Relaxed structures from a DFT study of MeOH adsorbed on GaN(0001), with OH on three in four of the top Ga atoms and H2O on the rest

They can include metastable forms and reference structures, such as a clean host or a free molecule. Learned potentials proposed many of the starting structures, and made any amorphous part.

A slab (CGa48H28N48O13), relaxed in r2SCAN+rVV10 with the first 57 atoms held:
138
Lattice="11.0056 0 0 -5.5028 9.5311 0 0 0 29" pbc="T T F"
H 1.828 0.011 5
H -0.904 1.588 5.001
H 1.827 3.166 5.001
H 7.331 3.188 5
H 4.599 4.765 5.001
H 7.33 6.343 5
H 1.828 6.365 5.001
H -0.904 7.942 5.001
H 1.827 9.52 5.001
N 7.339 0.003 6.021
N 4.586 1.588 5.954
N 10.085 1.588 6.021
N 1.836 3.18 6.021
N 7.339 3.174 6.02
N -0.917 4.766 5.954
N 4.582 4.765 6.021
N -3.667 6.357 6.02
N 1.836 6.351 6.021
N -0.921 7.942 6.021
N 4.586 7.942 5.954
N -3.667 9.528 6.02
Ga 3.708 0.068 6.604
Ga 0.917 1.588 6.64
Ga 6.341 1.589 6.604
Ga 3.708 3.109 6.604
Ga -1.795 3.245 6.604
Ga 0.839 4.766 6.604
Ga 6.42 4.765 6.64
Ga -1.795 6.286 6.604
Ga 3.708 6.422 6.604
Ga 0.917 7.942 6.64
Ga 6.342 7.943 6.604
Ga 3.708 9.463 6.603
N 3.668 0 8.56
N 9.171 0 8.56
N 0.917 1.589 8.56
N 6.42 1.589 8.56
N -1.834 3.177 8.56
N 3.668 3.177 8.56
N 0.917 4.766 8.56
N 6.42 4.766 8.56
N -1.834 6.354 8.56
N 3.668 6.354 8.56
N -4.586 7.943 8.56
N 0.917 7.943 8.56
Ga 1.834 0 9.198
Ga 7.337 0 9.198
Ga -0.917 1.589 9.198
Ga 4.586 1.589 9.198
Ga 1.834 3.177 9.198
Ga 7.337 3.177 9.198
Ga -0.917 4.766 9.198
Ga 4.586 4.766 9.198
Ga -3.668 6.354 9.198
Ga 1.834 6.354 9.198
Ga -0.917 7.943 9.198
Ga 4.586 7.943 9.198
N -0.911 1.601 11.131
N 1.833 3.173 11.142
N 7.335 3.164 11.141
N -0.916 4.769 11.139
N 4.584 4.771 11.137
N 7.337 6.342 11.129
N 1.826 6.36 11.146
N 4.589 7.952 11.134
N -3.661 9.527 11.137
N 4.588 1.589 11.155
N -0.912 7.944 11.152
N 1.825 9.526 11.15
Ga 3.67 0 11.807
Ga 9.172 0.018 11.767
Ga 0.919 1.577 11.783
Ga 6.419 1.582 11.821
Ga -1.835 3.186 11.791
Ga 3.669 3.181 11.779
Ga 0.913 4.765 11.788
Ga 6.424 4.754 11.778
Ga -1.839 6.352 11.79
Ga 3.664 6.368 11.765
Ga -4.576 7.933 11.769
Ga 0.915 7.942 11.828
N 9.19 0.033 13.694
N 0.931 1.57 13.718
N -1.838 3.192 13.726
N 3.666 3.203 13.735
N 6.415 4.738 13.706
N 0.918 4.757 13.737
N -1.855 6.346 13.725
N 3.674 6.388 13.709
N -4.574 7.922 13.703
N 3.669 0.004 13.761
N 6.417 1.571 13.789
N 0.918 7.934 13.794
Ga 1.826 3.166 14.304
Ga 4.595 4.79 14.287
Ga 4.604 7.976 14.265
Ga -0.904 1.617 14.369
Ga 4.574 1.601 14.396
Ga 7.348 3.17 14.401
Ga -0.925 4.769 14.386
Ga 1.849 6.338 14.398
Ga 7.321 6.334 14.376
Ga -0.943 7.926 14.387
Ga -3.672 9.512 14.388
Ga 1.877 9.524 14.41
O -0.631 1.846 16.169
O 4.3 1.893 16.195
O 1.947 2.874 16.221
O 7.524 3.314 16.223
O -0.792 5.057 16.198
O 4.619 5.093 16.196
O 2.202 6.093 16.189
O 6.975 6.227 16.195
O -1.161 7.841 16.219
O 4.654 8.234 16.184
O -3.942 9.372 16.21
O 2.378 9.491 16.177
H 2.846 2.393 16.392
H 3.749 5.553 16.421
H 5.443 5.662 16.375
H 5.508 8.739 16.389
H 3.821 8.773 16.4
H 1.181 2.318 16.5
H 7.413 5.419 16.515
H -1.134 6.897 16.475
H 9.524 1.892 16.625
H 1.457 5.66 16.627
H -3.32 8.717 16.561
H 6.746 2.971 16.679
H -1.081 4.281 16.691
H 4.685 1.242 16.819
H 1.653 9.451 16.832
H -0.397 8.78 17.196
O 0.077 9.521 17.691
C -0.067 9.318 19.092
H 0.423 8.392 19.406
H -1.122 9.278 19.376
H 5.906 0.625 19.604

A slab (CGa48H28N48O13), relaxed in r2SCAN+rVV10 with the first 57 atoms held:
138
Lattice="11.0056 0 0 -5.5028 9.5311 0 0 0 29" pbc="T T F"
H 1.828 0.011 5
H -0.904 1.588 5.001
H 1.827 3.166 5.001
H 7.331 3.188 5
H 4.599 4.765 5.001
H 7.33 6.343 5
H 1.828 6.365 5.001
H -0.904 7.942 5.001
H 1.827 9.52 5.001
N 7.339 0.003 6.021
N 4.586 1.588 5.954
N 10.085 1.588 6.021
N 1.836 3.18 6.021
N 7.339 3.174 6.02
N -0.917 4.766 5.954
N 4.582 4.765 6.021
N -3.667 6.357 6.02
N 1.836 6.351 6.021
N -0.921 7.942 6.021
N 4.586 7.942 5.954
N -3.667 9.528 6.02
Ga 3.708 0.068 6.604
Ga 0.917 1.588 6.64
Ga 6.341 1.589 6.604
Ga 3.708 3.109 6.604
Ga -1.795 3.245 6.604
Ga 0.839 4.766 6.604
Ga 6.42 4.765 6.64
Ga -1.795 6.286 6.604
Ga 3.708 6.422 6.604
Ga 0.917 7.942 6.64
Ga 6.342 7.943 6.604
Ga 3.708 9.463 6.603
N 3.668 0 8.56
N 9.171 0 8.56
N 0.917 1.589 8.56
N 6.42 1.589 8.56
N -1.834 3.177 8.56
N 3.668 3.177 8.56
N 0.917 4.766 8.56
N 6.42 4.766 8.56
N -1.834 6.354 8.56
N 3.668 6.354 8.56
N -4.586 7.943 8.56
N 0.917 7.943 8.56
Ga 1.834 0 9.198
Ga 7.337 0 9.198
Ga -0.917 1.589 9.198
Ga 4.586 1.589 9.198
Ga 1.834 3.177 9.198
Ga 7.337 3.177 9.198
Ga -0.917 4.766 9.198
Ga 4.586 4.766 9.198
Ga -3.668 6.354 9.198
Ga 1.834 6.354 9.198
Ga -0.917 7.943 9.198
Ga 4.586 7.943 9.198
N 7.332 -0.001 11.144
N -0.912 1.598 11.13
N 1.839 3.173 11.146
N 7.332 3.162 11.139
N -0.913 4.772 11.137
N 7.342 6.343 11.132
N -0.914 7.949 11.136
N 4.578 7.942 11.149
N -3.673 9.524 11.13
N 4.588 1.594 11.151
N 4.586 4.776 11.15
N 1.831 6.355 11.15
Ga 3.663 0.002 11.783
Ga 9.17 0.018 11.775
Ga 0.917 1.577 11.778
Ga 6.417 1.579 11.821
Ga -1.836 3.186 11.78
Ga 3.677 3.183 11.791
Ga 0.914 4.762 11.79
Ga 6.431 4.753 11.783
Ga -1.829 6.361 11.785
Ga 3.658 6.359 11.804
Ga 0.913 7.946 11.804
Ga 6.423 7.929 11.769
N 3.648 0.007 13.713
N 9.185 0.037 13.709
N 0.927 1.569 13.711
N -1.835 3.196 13.705
N 0.917 4.746 13.743
N 6.439 4.741 13.71
N -1.827 6.368 13.722
N 0.907 7.942 13.741
N 6.422 7.912 13.705
N 6.41 1.562 13.789
N 3.68 3.204 13.757
N 3.655 6.369 13.792
Ga 1.832 3.156 14.297
Ga 4.625 4.78 14.339
Ga 4.598 7.978 14.289
Ga -0.903 1.628 14.364
Ga 4.564 1.579 14.389
Ga 7.357 3.157 14.4
Ga -0.935 4.772 14.371
Ga -3.652 6.339 14.354
Ga 1.801 6.354 14.402
Ga -0.934 7.964 14.379
Ga -3.675 9.509 14.367
Ga 1.86 9.506 14.407
O 4.218 1.656 16.206
O -0.683 1.872 16.171
O 1.945 2.867 16.218
O 7.658 3.072 16.202
O 5.009 4.844 16.198
O -0.911 5.059 16.198
O 7.182 6.23 16.196
O 1.598 6.305 16.239
O -1.11 8.238 16.187
O 4.698 8.249 16.199
O 2.247 9.242 16.195
O -3.969 9.398 16.192
H 5.878 5.371 16.335
H 2.802 2.314 16.383
H 0.771 5.805 16.417
H 3.863 8.762 16.422
H 5.56 8.771 16.38
H 9.45 2.086 16.544
H 1.15 2.357 16.503
H -3.077 5.713 16.537
H 4.266 0.756 16.571
H 1.656 8.574 16.568
H -3.319 8.777 16.558
H 6.88 2.786 16.693
H -0.988 4.217 16.665
H -0.954 7.429 16.689
H 4.309 5.089 16.949
H 2.616 5.807 17.311
O 3.342 5.457 17.913
H 4.816 6.75 18.595
H 3.166 7.39 18.663
C 3.774 6.494 18.798
H 3.679 6.146 19.827

A slab (CGa48H28N48O13), relaxed in r2SCAN+rVV10 with the first 57 atoms held:
138
Lattice="11.0056 0 0 -5.5028 9.5311 0 0 0 29" pbc="T T F"
H 1.828 0.011 5
H -0.904 1.588 5.001
H 1.827 3.166 5.001
H 7.331 3.188 5
H 4.599 4.765 5.001
H 7.33 6.343 5
H 1.828 6.365 5.001
H -0.904 7.942 5.001
H 1.827 9.52 5.001
N 7.339 0.003 6.021
N 4.586 1.588 5.954
N 10.085 1.588 6.021
N 1.836 3.18 6.021
N 7.339 3.174 6.02
N -0.917 4.766 5.954
N 4.582 4.765 6.021
N -3.667 6.357 6.02
N 1.836 6.351 6.021
N -0.921 7.942 6.021
N 4.586 7.942 5.954
N -3.667 9.528 6.02
Ga 3.708 0.068 6.604
Ga 0.917 1.588 6.64
Ga 6.341 1.589 6.604
Ga 3.708 3.109 6.604
Ga -1.795 3.245 6.604
Ga 0.839 4.766 6.604
Ga 6.42 4.765 6.64
Ga -1.795 6.286 6.604
Ga 3.708 6.422 6.604
Ga 0.917 7.942 6.64
Ga 6.342 7.943 6.604
Ga 3.708 9.463 6.603
N 3.668 0 8.56
N 9.171 0 8.56
N 0.917 1.589 8.56
N 6.42 1.589 8.56
N -1.834 3.177 8.56
N 3.668 3.177 8.56
N 0.917 4.766 8.56
N 6.42 4.766 8.56
N -1.834 6.354 8.56
N 3.668 6.354 8.56
N -4.586 7.943 8.56
N 0.917 7.943 8.56
Ga 1.834 0 9.198
Ga 7.337 0 9.198
Ga -0.917 1.589 9.198
Ga 4.586 1.589 9.198
Ga 1.834 3.177 9.198
Ga 7.337 3.177 9.198
Ga -0.917 4.766 9.198
Ga 4.586 4.766 9.198
Ga -3.668 6.354 9.198
Ga 1.834 6.354 9.198
Ga -0.917 7.943 9.198
Ga 4.586 7.943 9.198
N -0.912 1.598 11.129
N 1.839 3.173 11.146
N 7.332 3.162 11.139
N -0.913 4.772 11.138
N 7.342 6.343 11.132
N -0.914 7.949 11.136
N 4.578 7.943 11.149
N -3.673 9.524 11.13
N 1.829 9.53 11.144
N 4.588 1.594 11.151
N 4.586 4.776 11.15
N 1.831 6.355 11.151
Ga 3.663 0.002 11.784
Ga 9.17 0.018 11.775
Ga 0.917 1.577 11.777
Ga 6.418 1.579 11.821
Ga -1.835 3.187 11.78
Ga 3.677 3.183 11.791
Ga 0.914 4.762 11.79
Ga 6.431 4.753 11.783
Ga -1.829 6.361 11.786
Ga 3.659 6.359 11.804
Ga 0.913 7.946 11.805
Ga 6.423 7.929 11.77
N 3.648 0.008 13.713
N 9.185 0.037 13.709
N 0.927 1.569 13.71
N -1.835 3.197 13.705
N 0.918 4.747 13.743
N 6.439 4.741 13.71
N -1.827 6.368 13.723
N 0.908 7.942 13.742
N 6.422 7.912 13.705
N 6.41 1.562 13.788
N 3.68 3.204 13.757
N 3.656 6.369 13.792
Ga 1.832 3.156 14.297
Ga 4.624 4.779 14.337
Ga 4.598 7.978 14.289
Ga -0.903 1.629 14.364
Ga 4.564 1.579 14.389
Ga 7.357 3.158 14.399
Ga -0.935 4.772 14.372
Ga -3.652 6.339 14.355
Ga 1.802 6.353 14.403
Ga -0.935 7.963 14.38
Ga -3.675 9.51 14.367
Ga 1.86 9.507 14.407
O 4.223 1.656 16.207
O -0.684 1.876 16.171
O 1.943 2.866 16.217
O 7.654 3.069 16.201
O 5.01 4.834 16.197
O -0.909 5.062 16.198
O 7.176 6.229 16.195
O 1.613 6.305 16.242
O -1.111 8.235 16.188
O 4.691 8.255 16.199
O 2.251 9.248 16.195
O -3.972 9.402 16.192
H 5.873 5.369 16.338
H 2.799 2.315 16.384
H 0.783 5.813 16.421
H 3.85 8.769 16.415
H 5.551 8.78 16.379
H 9.448 2.089 16.543
H 1.146 2.356 16.5
H -3.084 5.712 16.539
H 4.272 0.757 16.572
H 1.671 8.572 16.572
H -3.326 8.779 16.56
H 6.874 2.779 16.687
H -0.978 4.22 16.665
H -0.961 7.424 16.687
H 4.31 5.039 16.956
H 2.622 5.766 17.325
O 3.315 5.355 17.927
H 4.409 7.059 18.446
C 3.743 6.316 18.892
H 2.879 6.82 19.328
H 4.273 5.782 19.68

A slab (CGa48H28N48O13), relaxed in r2SCAN+rVV10 with the first 57 atoms held:
138
Lattice="11.0056 0 0 -5.5028 9.5311 0 0 0 29" pbc="T T F"
H 1.828 0.011 5
H -0.904 1.588 5.001
H 1.827 3.166 5.001
H 7.331 3.188 5
H 4.599 4.765 5.001
H 7.33 6.343 5
H 1.828 6.365 5.001
H -0.904 7.942 5.001
H 1.827 9.52 5.001
N 7.339 0.003 6.021
N 4.586 1.588 5.954
N 10.085 1.588 6.021
N 1.836 3.18 6.021
N 7.339 3.174 6.02
N -0.917 4.766 5.954
N 4.582 4.765 6.021
N -3.667 6.357 6.02
N 1.836 6.351 6.021
N -0.921 7.942 6.021
N 4.586 7.942 5.954
N -3.667 9.528 6.02
Ga 3.708 0.068 6.604
Ga 0.917 1.588 6.64
Ga 6.341 1.589 6.604
Ga 3.708 3.109 6.604
Ga -1.795 3.245 6.604
Ga 0.839 4.766 6.604
Ga 6.42 4.765 6.64
Ga -1.795 6.286 6.604
Ga 3.708 6.422 6.604
Ga 0.917 7.942 6.64
Ga 6.342 7.943 6.604
Ga 3.708 9.463 6.603
N 3.668 0 8.56
N 9.171 0 8.56
N 0.917 1.589 8.56
N 6.42 1.589 8.56
N -1.834 3.177 8.56
N 3.668 3.177 8.56
N 0.917 4.766 8.56
N 6.42 4.766 8.56
N -1.834 6.354 8.56
N 3.668 6.354 8.56
N -4.586 7.943 8.56
N 0.917 7.943 8.56
Ga 1.834 0 9.198
Ga 7.337 0 9.198
Ga -0.917 1.589 9.198
Ga 4.586 1.589 9.198
Ga 1.834 3.177 9.198
Ga 7.337 3.177 9.198
Ga -0.917 4.766 9.198
Ga 4.586 4.766 9.198
Ga -3.668 6.354 9.198
Ga 1.834 6.354 9.198
Ga -0.917 7.943 9.198
Ga 4.586 7.943 9.198
N 7.332 0 11.143
N -0.912 1.598 11.129
N 1.84 3.173 11.146
N 7.332 3.162 11.139
N -0.914 4.772 11.137
N 7.342 6.343 11.132
N 1.831 6.355 11.15
N -0.914 7.949 11.135
N 4.578 7.942 11.148
N -3.673 9.524 11.13
N 4.587 1.595 11.152
N 4.586 4.777 11.15
Ga 3.663 0.003 11.784
Ga 9.17 0.018 11.776
Ga 0.917 1.577 11.777
Ga 6.417 1.579 11.822
Ga -1.836 3.186 11.779
Ga 3.678 3.184 11.793
Ga 0.914 4.762 11.788
Ga 6.431 4.753 11.784
Ga -1.828 6.362 11.785
Ga 3.659 6.36 11.806
Ga 0.913 7.947 11.803
Ga 6.422 7.929 11.77
N 3.648 0.009 13.713
N 9.185 0.037 13.71
N 0.927 1.568 13.709
N -1.835 3.195 13.704
N 0.917 4.746 13.74
N 6.439 4.741 13.711
N -1.823 6.369 13.722
N 0.908 7.943 13.738
N 6.421 7.911 13.705
N 6.409 1.562 13.789
N 3.681 3.208 13.761
N 3.654 6.371 13.793
Ga 1.832 3.157 14.293
Ga 4.626 4.785 14.345
Ga 4.598 7.979 14.294
Ga -0.903 1.627 14.362
Ga 4.562 1.58 14.389
Ga 7.357 3.157 14.399
Ga -0.934 4.771 14.368
Ga -3.649 6.339 14.352
Ga 1.799 6.354 14.4
Ga -0.932 7.966 14.379
Ga -3.676 9.508 14.368
Ga 1.859 9.506 14.408
O 4.21 1.653 16.21
O -0.675 1.867 16.17
O 1.934 2.849 16.214
O 7.657 3.071 16.201
O 5.01 4.874 16.205
O -0.906 5.035 16.199
O 7.198 6.233 16.192
O 1.579 6.299 16.234
O 4.694 8.234 16.202
O -1.095 8.255 16.186
O 2.251 9.254 16.194
O -3.963 9.399 16.193
H 5.891 5.385 16.334
H 2.789 2.286 16.368
H 0.764 5.779 16.406
H 3.859 8.739 16.439
H 5.549 8.756 16.395
H 1.132 2.337 16.482
H -3.059 5.719 16.534
H 4.259 0.749 16.564
H 9.458 2.059 16.554
H -1.018 4.188 16.648
H 1.647 8.613 16.593
H -3.322 8.77 16.558
H 6.881 2.78 16.691
H -0.913 7.46 16.699
H 4.322 5.188 16.943
H 2.64 5.927 17.314
O 3.395 5.627 17.909
H 3.483 3.674 18.596
H 1.873 4.414 18.647
C 2.938 4.6 18.791
H 3.113 4.912 19.821

A slab (CGa48H28N48O13), relaxed in r2SCAN+rVV10 with the first 57 atoms held:
138
Lattice="11.0056 0 0 -5.5028 9.5311 0 0 0 29" pbc="T T F"
H 1.828 0.011 5
H -0.904 1.588 5.001
H 1.827 3.166 5.001
H 7.331 3.188 5
H 4.599 4.765 5.001
H 7.33 6.343 5
H 1.828 6.365 5.001
H -0.904 7.942 5.001
H 1.827 9.52 5.001
N 7.339 0.003 6.021
N 4.586 1.588 5.954
N 10.085 1.588 6.021
N 1.836 3.18 6.021
N 7.339 3.174 6.02
N -0.917 4.766 5.954
N 4.582 4.765 6.021
N -3.667 6.357 6.02
N 1.836 6.351 6.021
N -0.921 7.942 6.021
N 4.586 7.942 5.954
N -3.667 9.528 6.02
Ga 3.708 0.068 6.604
Ga 0.917 1.588 6.64
Ga 6.341 1.589 6.604
Ga 3.708 3.109 6.604
Ga -1.795 3.245 6.604
Ga 0.839 4.766 6.604
Ga 6.42 4.765 6.64
Ga -1.795 6.286 6.604
Ga 3.708 6.422 6.604
Ga 0.917 7.942 6.64
Ga 6.342 7.943 6.604
Ga 3.708 9.463 6.603
N 3.668 0 8.56
N 9.171 0 8.56
N 0.917 1.589 8.56
N 6.42 1.589 8.56
N -1.834 3.177 8.56
N 3.668 3.177 8.56
N 0.917 4.766 8.56
N 6.42 4.766 8.56
N -1.834 6.354 8.56
N 3.668 6.354 8.56
N -4.586 7.943 8.56
N 0.917 7.943 8.56
Ga 1.834 0 9.198
Ga 7.337 0 9.198
Ga -0.917 1.589 9.198
Ga 4.586 1.589 9.198
Ga 1.834 3.177 9.198
Ga 7.337 3.177 9.198
Ga -0.917 4.766 9.198
Ga 4.586 4.766 9.198
Ga -3.668 6.354 9.198
Ga 1.834 6.354 9.198
Ga -0.917 7.943 9.198
Ga 4.586 7.943 9.198
N -0.913 1.601 11.132
N 1.836 3.173 11.143
N 7.336 3.163 11.143
N -0.916 4.776 11.14
N 4.585 4.768 11.144
N 7.338 6.341 11.133
N 1.829 6.357 11.141
N -0.912 7.943 11.145
N 4.585 7.955 11.135
N -3.666 9.525 11.13
N 4.589 1.592 11.155
N 1.823 9.527 11.15
Ga 9.167 0.02 11.771
Ga 0.919 1.575 11.776
Ga 6.419 1.583 11.825
Ga -1.831 3.191 11.787
Ga 3.67 3.177 11.79
Ga 0.913 4.765 11.787
Ga 6.428 4.752 11.783
Ga -1.837 6.359 11.801
Ga 3.664 6.369 11.766
Ga -4.579 7.932 11.768
Ga 0.915 7.937 11.819
Ga -1.834 9.529 11.792
N 3.661 0 13.725
N 9.177 0.038 13.706
N 0.93 1.565 13.706
N -1.827 3.202 13.72
N 6.421 4.733 13.717
N 0.92 4.755 13.732
N -1.853 6.362 13.743
N 3.676 6.388 13.71
N 6.424 7.919 13.701
N 6.415 1.572 13.799
N 3.667 3.196 13.763
N 0.919 7.92 13.772
Ga 1.819 3.162 14.306
Ga 4.597 4.794 14.284
Ga 4.598 7.981 14.269
Ga -0.902 1.621 14.352
Ga 4.563 1.579 14.399
Ga 7.361 3.165 14.398
Ga -0.918 4.782 14.399
Ga 1.849 6.332 14.396
Ga 7.321 6.338 14.381
Ga -0.934 7.945 14.399
Ga -3.668 9.507 14.37
Ga 1.855 9.505 14.408
O 4.262 1.623 16.222
O -0.642 1.808 16.167
O 1.748 2.876 16.23
O 7.674 3.308 16.209
O -0.712 5.083 16.195
O 4.617 5.057 16.195
O 2.203 6.081 16.186
O 6.978 6.237 16.2
O -1.011 8.188 16.214
O 4.67 8.237 16.188
O -3.958 9.386 16.191
O 2.247 9.383 16.204
H 0.861 2.421 16.422
H 3.741 5.498 16.441
H 5.424 5.633 16.396
H 5.526 8.749 16.389
H 3.847 8.754 16.433
H 2.494 2.28 16.486
H 7.429 5.446 16.536
H 4.319 0.716 16.569
H 9.554 2.145 16.578
H 1.465 5.634 16.626
H -3.317 8.774 16.579
H -1.268 4.503 16.727
H -0.951 7.33 16.659
H 1.567 8.905 16.695
H 7.015 2.87 16.759
H 4.371 2.66 17.757
H 6.037 4.212 18.476
O 4.313 3.039 18.649
H 6.31 2.525 18.998
C 5.619 3.378 19.059
H 5.571 3.691 20.102
